Relaxed point defects in ScNi6Si4 (P-6m2)

Each is one defect in a periodic cell, named by the atoms that it adds and removes. Nearby atoms may have rearranged, and its site needn't be the most stable one. Unless it was free, the lattice is the bulk crystal's, which may come from another functional.

One interstitial He atom (HeNi36Sc6Si24), relaxed in r2SCAN with the lattice free:
67
Lattice="3.2879 -5.7066 -7.1916 -6.5214 0.0345 -7.194 3.2312 5.6773 -7.1943" pbc="T T T"
Sc -0.006 0.024 -17.987
Si -0.014 -2.144 -16.2
Ni -1.987 -1.11 -16.172
Ni 1.989 -1.134 -16.196
Si -1.891 1.12 -16.174
Si 1.868 1.097 -16.179
Ni -0.003 2.329 -16.173
Ni -1.317 -3.03 -14.387
Ni 1.199 -2.89 -14.391
Si 3.263 -1.894 -14.39
Sc -0.008 0.022 -14.38
Ni 3.25 0.384 -14.386
Ni -1.984 2.676 -14.386
Si -1.358 -4.573 -12.601
Ni -3.238 -3.349 -12.582
Si -0.017 -2.151 -12.573
Ni 4.554 -1.156 -12.597
Ni -1.988 -1.111 -12.587
Ni 1.988 -1.141 -12.579
Si -1.895 1.127 -12.587
Si 1.867 1.094 -12.584
Si 4.638 1.073 -12.583
Ni -0.006 2.333 -12.592
Si -3.278 3.543 -12.597
Ni -1.288 4.576 -12.61
Ni 0.009 -5.28 -10.786
Ni -1.289 -3.046 -10.803
Ni 1.309 -3.047 -10.795
Si -3.226 -1.862 -10.766
Si 3.29 -1.881 -10.784
Sc -0.015 0.017 -10.772
Ni -3.273 0.429 -10.794
Ni 3.251 0.397 -10.79
Ni 1.953 2.641 -10.782
Ni 4.557 2.615 -10.762
Ni -4.558 2.687 -10.785
Ni -1.992 2.695 -10.814
Si -0.007 3.84 -10.82
Ni -0.015 2.368 -9.093
Si 1.407 -4.604 -8.995
Ni 3.283 -3.382 -8.994
Si 0.008 -2.253 -9.047
Ni 1.995 -1.167 -9.023
Ni -4.517 -1.105 -8.984
Ni -1.949 -1.111 -8.976
Si -4.646 1.137 -8.995
Si -1.925 1.147 -9.029
Si 1.859 1.093 -8.988
Si 3.247 3.5 -8.99
Ni 1.267 4.549 -8.994
Sc 3.281 -5.694 -7.197
Ni 1.316 -3.083 -7.188
Ni -1.259 -3.036 -7.188
Si -3.232 -1.854 -7.194
Si 3.248 -1.891 -7.188
Sc 0.233 -0.396 -7.18
Ni 3.247 0.392 -7.188
Ni -3.236 0.459 -7.199
He -0.419 1.228 -7.214
Ni 1.95 2.65 -7.196
Ni -1.944 -1.12 -5.413
Si -1.914 1.13 -5.376
Si 1.865 1.095 -5.391
Si 0.019 -2.262 -5.328
Ni 2 -1.169 -5.343
Ni -0.007 2.357 -5.315
Sc -0.006 0.003 -3.609
